Relaxed structures: monolayer ZrS3 on Zr(10-10)

The learned potential PET-MAD placed the sheet on the contact. DFT then relaxed the sheet and the contact's outer planes.

The sheet on a slab of the contact (S42Zr62), relaxed in r2SCAN+rVV10:
104
Lattice="3.6346 10.3096 0 -10.9039 5.1548 0 0 0 28.9135" pbc="T T F"
Zr -2.726 1.289 7.052
Zr -8.178 3.866 7.052
Zr -3.18 4.511 7.052
Zr 1.817 5.155 7.052
Zr -8.632 7.088 7.052
Zr -3.635 7.732 7.052
Zr 1.363 8.377 7.052
Zr -4.089 10.954 7.052
Zr 0 0 8.156
Zr -5.452 2.577 8.156
Zr -0.454 3.222 8.156
Zr -5.906 5.799 8.156
Zr -0.909 6.444 8.156
Zr -6.361 9.021 8.156
Zr -1.363 9.665 8.156
Zr -6.815 12.243 8.156
Zr -2.953 2.9 9.68
Zr -8.405 5.477 9.68
Zr -3.408 6.121 9.68
Zr 1.59 6.766 9.68
Zr -8.859 8.699 9.68
Zr -3.862 9.343 9.68
Zr 1.136 9.987 9.68
Zr -4.316 12.565 9.68
Zr -0.227 1.611 11.152
Zr -5.679 4.188 11.152
Zr -0.681 4.833 11.152
Zr -6.133 7.41 11.152
Zr -1.136 8.054 11.152
Zr -6.588 10.632 11.152
Zr -1.59 11.276 11.152
Zr -7.042 13.854 11.152
Zr -2.724 1.392 12.372
Zr -3.183 4.641 12.397
Zr -3.618 7.7 12.37
Zr 1.325 8.352 12.353
Zr -9.1 10.139 12.409
Zr -8.525 6.934 12.475
Zr -4.483 14.127 12.602
Zr -4.103 10.921 12.707
Zr -1.325 9.752 13.942
Zr -7.284 15.406 13.861
Zr -5.432 2.651 14.03
Zr -0.471 3.187 13.968
Zr -5.849 5.823 13.968
Zr -0.989 6.523 14.07
Zr -7.025 12.148 14.089
S 1.433 6.708 14.192
Zr -6.251 9.074 14.207
S 1.173 10.044 14.201
S -2.933 3.038 14.276
S -3.69 8.874 14.552
S -7.812 7.17 14.931
S -4.959 11.334 15.261
S -7.33 4.076 15.362
S -4.045 5.666 15.803
S -0.318 1.434 15.882
S -7.862 10.076 15.908
S -0.99 11.45 15.903
S -7.473 13.868 15.927
S -0.514 4.802 15.974
S -0.689 8.406 16.023
Zr 1.363 10.11 16.91
Zr -9.466 5.112 17.183
Zr -5.967 5.04 17.369
Zr -2.163 10.018 17.519
Zr -5.949 10.345 17.483
Zr -2.484 5.03 17.603
Zr 1.377 5.112 17.717
S -2.386 2.477 18.124
S -5.921 7.689 18.149
S 1.356 7.633 18.231
S -9.506 7.702 18.195
S -2.412 7.545 18.33
S -5.85 12.844 18.264
S -2.36 12.775 18.252
S 3.141 10.239 18.959
S -0.33 10.164 19.116
S -7.793 5.107 19.172
S -4.069 10.188 19.236
S -4.279 5.018 19.372
S -0.566 5.068 19.376
S -7.653 10.293 19.402
Zr -0.508 2.464 20.021
Zr -4.148 2.46 20.094
Zr -7.753 7.66 20.103
Zr -7.717 12.874 20.119
Zr -4.179 7.611 20.193
Zr -0.49 7.628 20.157
Zr -4.098 12.825 20.161
S -2.295 1.38 21.584
S -9.612 6.575 21.587
S -2.295 3.447 21.652
S -6.009 6.597 21.724
S 1.365 6.655 21.701
S -9.614 8.642 21.652
S -5.983 8.675 21.737
S -2.315 8.684 21.707
S 1.33 8.723 21.68
S -2.291 11.704 21.683
S -5.94 11.84 21.731
S -5.917 13.914 21.699
S -5.901 3.466 21.754
S -2.318 6.614 21.752

The sheet on a slab of the contact (S42Zr78), relaxed in r2SCAN+rVV10:
120
Lattice="3.6346 10.3096 0 -10.9039 5.1548 0 0 0 31.8507" pbc="T T F"
Zr -2.953 2.9 7.166
Zr -8.405 5.477 7.166
Zr -3.408 6.121 7.166
Zr 1.59 6.766 7.166
Zr -8.859 8.699 7.166
Zr -3.862 9.343 7.166
Zr 1.136 9.987 7.166
Zr -4.316 12.565 7.166
Zr -0.227 1.611 8.159
Zr -5.679 4.188 8.159
Zr -0.681 4.833 8.159
Zr -6.133 7.41 8.159
Zr -1.136 8.054 8.159
Zr -6.588 10.632 8.159
Zr -1.59 11.276 8.159
Zr -7.042 13.854 8.159
Zr -2.726 1.289 9.889
Zr -8.178 3.866 9.889
Zr -3.18 4.511 9.889
Zr 1.817 5.155 9.889
Zr -8.632 7.088 9.889
Zr -3.635 7.732 9.889
Zr 1.363 8.377 9.889
Zr -4.089 10.954 9.889
Zr 0 0 11.008
Zr -5.452 2.577 11.008
Zr -0.454 3.222 11.008
Zr -5.906 5.799 11.008
Zr -0.909 6.444 11.008
Zr -6.361 9.021 11.008
Zr -1.363 9.665 11.008
Zr -6.815 12.243 11.008
Zr -2.953 2.9 12.651
Zr -8.405 5.477 12.651
Zr -3.408 6.121 12.651
Zr 1.59 6.766 12.651
Zr -8.859 8.699 12.651
Zr -3.862 9.343 12.651
Zr 1.136 9.987 12.651
Zr -4.316 12.565 12.651
Zr -0.227 1.611 14.016
Zr -5.679 4.188 14.016
Zr -0.681 4.833 14.016
Zr -6.133 7.41 14.016
Zr -1.136 8.054 14.016
Zr -6.588 10.632 14.016
Zr -1.59 11.276 14.016
Zr -7.042 13.854 14.016
Zr -4.083 10.807 15.324
Zr -4.548 14.113 15.291
Zr 1.811 5.289 15.414
Zr -8.644 7.221 15.359
Zr -3.642 7.733 15.434
Zr 1.354 8.474 15.436
Zr -3.165 4.544 15.465
Zr 0.904 11.587 15.455
Zr -10.874 5.202 16.826
Zr -5.908 5.728 16.816
Zr -1.342 9.696 16.825
Zr -1.846 12.824 16.84
Zr -0.445 3.253 16.948
Zr -0.903 6.514 16.887
Zr -6.372 8.931 16.892
Zr -6.797 12.299 16.883
S -8.417 5.488 17.107
S -4.325 12.452 17.158
S -2.972 2.909 17.415
S 1.603 6.91 17.448
S -8.838 8.85 17.395
S -3.401 6.215 17.556
S 0.701 10.039 18.365
S -2.962 10.049 18.711
S 0.179 1.602 18.844
S -6.241 4.023 18.779
S -6.434 10.641 18.822
S -6.735 14.039 18.838
S -0.316 5.023 18.945
S -6.453 7.131 18.857
Zr -8.47 5.403 19.793
Zr -8.642 10.333 19.959
Zr -4.94 5.536 20.214
Zr 2.421 10.279 20.226
Zr -1.028 10.411 20.301
Zr -4.545 10.477 20.571
S 2.313 7.707 21.014
S -8.539 7.889 21
S -4.696 12.991 20.993
S -4.68 2.639 21.086
S -1.299 2.675 21.231
Zr -1.178 5.206 21.16
S -1.179 7.808 21.151
S -4.634 7.956 21.169
S -10.159 5.234 21.905
S -6.744 5.323 21.902
S -6.741 10.393 21.974
S 0.725 10.362 22.193
S 0.936 5.218 22.281
S -3.339 5.294 22.265
S -2.76 10.425 22.31
Zr -6.6 12.964 22.819
Zr -6.651 7.873 22.902
Zr -2.95 12.992 22.941
Zr 0.651 2.606 22.996
Zr -3.033 2.628 23.128
Zr 0.698 7.833 23.06
Zr -2.981 7.885 23.15
S -4.824 11.95 24.438
S -4.819 14.013 24.442
S -8.382 6.712 24.475
S 2.59 8.911 24.462
S -4.853 3.75 24.6
S -1.147 3.699 24.614
S -1.119 6.741 24.627
S -4.878 6.877 24.603
S -8.448 8.771 24.588
S -4.899 8.944 24.577
S -8.335 12.004 24.569
S -1.145 1.63 24.652
S -1.109 8.812 24.704
S -1.263 11.989 24.682
